Relaxed structures: Cu(111) on LaScO3(010) (orthorhombic perovskite structure)

The metal film is strained to fit the substrate, and the learned potential PET-MAD placed it. DFT then relaxed the substrate's upper half and the film's two nearest planes, with the rest of the film rigid.

The substrate's slab alone (32 La, 96 O and 32 Sc atoms), relaxed in r2SCAN+rVV10:
160
Lattice="11.3291 0 0 0 11.5515 0 0 0 35.1196" pbc="T T F"
Sc 2.74 2.979 5.5
Sc 8.405 2.979 5.5
Sc 2.74 8.755 5.5
Sc 8.405 8.755 5.5
O 1.393 1.767 5.837
O 7.058 1.767 5.837
O 1.393 7.543 5.837
O 7.058 7.543 5.837
O 1.782 4.508 5.894
O 7.447 4.508 5.894
O 1.782 10.283 5.894
O 7.447 10.283 5.894
O 3.546 2.675 7.278
O 9.211 2.675 7.278
O 3.546 8.45 7.278
O 9.211 8.45 7.278
La 2.696 0.259 7.429
La 8.361 0.259 7.429
La 0.179 3.242 7.424
La 5.844 3.242 7.424
La 2.696 6.034 7.429
La 8.361 6.034 7.429
La 0.179 9.017 7.424
La 5.844 9.017 7.424
O 4.959 5.476 7.501
O 10.624 5.476 7.501
O 4.959 11.252 7.501
O 10.624 11.252 7.501
O 1.191 1.709 8.992
O 6.856 1.709 8.992
O 1.659 4.567 9.017
O 7.324 4.567 9.017
O 1.191 7.485 8.992
O 6.856 7.485 8.992
O 1.659 10.343 9.017
O 7.324 10.343 9.017
Sc 5.61 0.015 9.402
Sc 11.274 0.015 9.402
Sc 5.61 5.791 9.402
Sc 11.274 5.791 9.402
Sc 2.867 2.889 9.463
Sc 8.531 2.889 9.463
Sc 2.867 8.665 9.463
Sc 8.531 8.665 9.463
O 3.99 1.208 9.883
O 9.655 1.208 9.883
O 4.49 4.072 9.923
O 10.155 4.072 9.923
O 3.99 6.984 9.883
O 9.655 6.984 9.883
O 4.49 9.847 9.923
O 10.155 9.847 9.923
O 2.289 3.058 11.447
O 7.954 3.058 11.447
O 2.289 8.834 11.447
O 7.954 8.834 11.447
O 0.55 0.185 11.461
O 6.215 0.185 11.461
La 5.61 2.636 11.471
La 11.275 2.636 11.471
La 2.88 5.53 11.47
La 8.544 5.53 11.47
O 0.55 5.961 11.461
O 6.215 5.961 11.461
La 5.61 8.411 11.471
La 11.275 8.411 11.471
La 2.88 11.305 11.47
La 8.544 11.305 11.47
O 3.99 1.18 13.063
O 9.655 1.18 13.063
O 4.507 4.068 13.063
O 10.171 4.068 13.063
O 3.99 6.956 13.063
O 9.655 6.956 13.063
O 4.507 9.844 13.063
O 10.171 9.844 13.063
Sc 0 0 13.481
Sc 5.665 0 13.481
Sc 2.832 2.888 13.481
Sc 8.497 2.888 13.481
Sc 0 5.776 13.481
Sc 5.665 5.776 13.481
Sc 2.832 8.664 13.481
Sc 8.497 8.664 13.481
O 1.153 1.713 13.89
O 6.818 1.713 13.89
O 1.678 4.601 13.873
O 7.343 4.601 13.873
O 1.153 7.489 13.89
O 6.818 7.489 13.89
O 1.678 10.376 13.873
O 7.343 10.376 13.873
La 2.777 0.25 15.483
La 8.442 0.25 15.483
O 3.38 2.701 15.498
O 9.045 2.701 15.498
La 0.045 3.132 15.486
La 5.71 3.132 15.486
O 5.122 5.603 15.512
O 10.786 5.603 15.512
La 2.777 6.025 15.483
La 8.442 6.025 15.483
O 3.38 8.477 15.498
O 9.045 8.477 15.498
La 0.045 8.907 15.486
La 5.71 8.907 15.486
O 5.122 11.379 15.512
O 10.786 11.379 15.512
O 1.657 4.589 17.029
O 7.321 4.589 17.029
O 1.657 10.365 17.029
O 7.321 10.365 17.029
O 1.157 1.677 17.072
O 6.822 1.677 17.072
O 1.157 7.453 17.072
O 6.822 7.453 17.072
Sc 0.034 5.772 17.495
Sc 5.699 5.772 17.495
Sc 0.034 11.548 17.495
Sc 5.699 11.548 17.495
Sc 2.776 2.871 17.555
Sc 8.44 2.871 17.555
Sc 2.776 8.647 17.555
Sc 8.44 8.647 17.555
O 4.49 4.096 17.941
O 10.154 4.096 17.941
O 4.49 9.871 17.941
O 10.154 9.871 17.941
O 4.024 1.177 17.966
O 9.688 1.177 17.966
O 4.024 6.953 17.966
O 9.688 6.953 17.966
La 5.526 2.628 19.528
La 11.191 2.628 19.528
O 2.125 3.187 19.455
O 7.79 3.187 19.455
La 3.012 5.421 19.533
La 8.677 5.421 19.533
La 5.526 8.404 19.528
La 11.191 8.404 19.528
O 2.125 8.962 19.455
O 7.79 8.962 19.455
La 3.012 11.197 19.533
La 8.677 11.197 19.533
O 0.714 0.211 19.678
O 6.378 0.211 19.678
O 0.714 5.987 19.678
O 6.378 5.987 19.678
O 4.227 1.119 21.12
O 9.892 1.119 21.12
O 4.613 4.155 21.062
O 10.277 4.155 21.062
O 4.227 6.895 21.12
O 9.892 6.895 21.12
O 4.613 9.931 21.062
O 10.277 9.931 21.062
Sc 5.573 5.682 21.456
Sc 11.238 5.682 21.456
Sc 5.573 11.458 21.456
Sc 11.238 11.458 21.456

The strained film alone (92 Cu atoms), relaxed in r2SCAN+rVV10:
92
Lattice="11.3291 0 0 0 11.5515 0 0 0 35.1196" pbc="T T F"
Cu 3.37 0.339 23.788
Cu 7.804 0.841 23.788
Cu 0.908 1.344 23.788
Cu 5.341 1.846 23.788
Cu 9.774 2.348 23.788
Cu 2.878 2.85 23.788
Cu 7.311 3.353 23.788
Cu 0.415 3.855 23.788
Cu 4.848 4.357 23.788
Cu 9.281 4.859 23.788
Cu 2.385 5.362 23.788
Cu 6.818 5.864 23.788
Cu 11.252 6.366 23.788
Cu 4.356 6.868 23.788
Cu 8.789 7.371 23.788
Cu 1.893 7.873 23.788
Cu 6.326 8.375 23.788
Cu 10.759 8.877 23.788
Cu 3.863 9.38 23.788
Cu 8.296 9.882 23.788
Cu 1.4 10.384 23.788
Cu 5.833 10.886 23.788
Cu 10.266 11.388 23.788
Cu 4.846 0.405 25.799
Cu 9.279 0.907 25.799
Cu 2.383 1.41 25.799
Cu 6.816 1.912 25.799
Cu 11.249 2.414 25.799
Cu 4.353 2.916 25.799
Cu 8.786 3.419 25.799
Cu 1.89 3.921 25.799
Cu 6.323 4.423 25.799
Cu 10.757 4.925 25.799
Cu 3.86 5.427 25.799
Cu 8.294 5.93 25.799
Cu 1.398 6.432 25.799
Cu 5.831 6.934 25.799
Cu 10.264 7.436 25.799
Cu 3.368 7.939 25.799
Cu 7.801 8.441 25.799
Cu 0.905 8.943 25.799
Cu 5.338 9.445 25.799
Cu 9.771 9.948 25.799
Cu 2.875 10.45 25.799
Cu 7.308 10.952 25.799
Cu 0.412 11.454 25.799
Cu 6.322 0.475 27.823
Cu 10.755 0.977 27.823
Cu 3.859 1.479 27.823
Cu 8.292 1.981 27.823
Cu 1.396 2.484 27.823
Cu 5.829 2.986 27.823
Cu 10.262 3.488 27.823
Cu 3.366 3.99 27.823
Cu 7.8 4.493 27.823
Cu 0.904 4.995 27.823
Cu 5.337 5.497 27.823
Cu 9.77 5.999 27.823
Cu 2.874 6.502 27.823
Cu 7.307 7.004 27.823
Cu 0.411 7.506 27.823
Cu 4.844 8.008 27.823
Cu 9.277 8.511 27.823
Cu 2.381 9.013 27.823
Cu 6.814 9.515 27.823
Cu 11.248 10.017 27.823
Cu 4.352 10.52 27.823
Cu 8.785 11.022 27.823
Cu 1.889 11.524 27.823
Cu 3.366 0.14 29.879
Cu 7.8 0.642 29.879
Cu 0.904 1.144 29.879
Cu 5.337 1.647 29.879
Cu 9.77 2.149 29.879
Cu 2.874 2.651 29.879
Cu 7.307 3.153 29.879
Cu 0.411 3.656 29.879
Cu 4.844 4.158 29.879
Cu 9.277 4.66 29.879
Cu 2.381 5.162 29.879
Cu 6.814 5.665 29.879
Cu 11.248 6.167 29.879
Cu 4.352 6.669 29.879
Cu 8.785 7.171 29.879
Cu 1.889 7.673 29.879
Cu 6.322 8.176 29.879
Cu 10.755 8.678 29.879
Cu 3.859 9.18 29.879
Cu 8.292 9.682 29.879
Cu 1.396 10.185 29.879
Cu 5.829 10.687 29.879
Cu 10.262 11.189 29.879
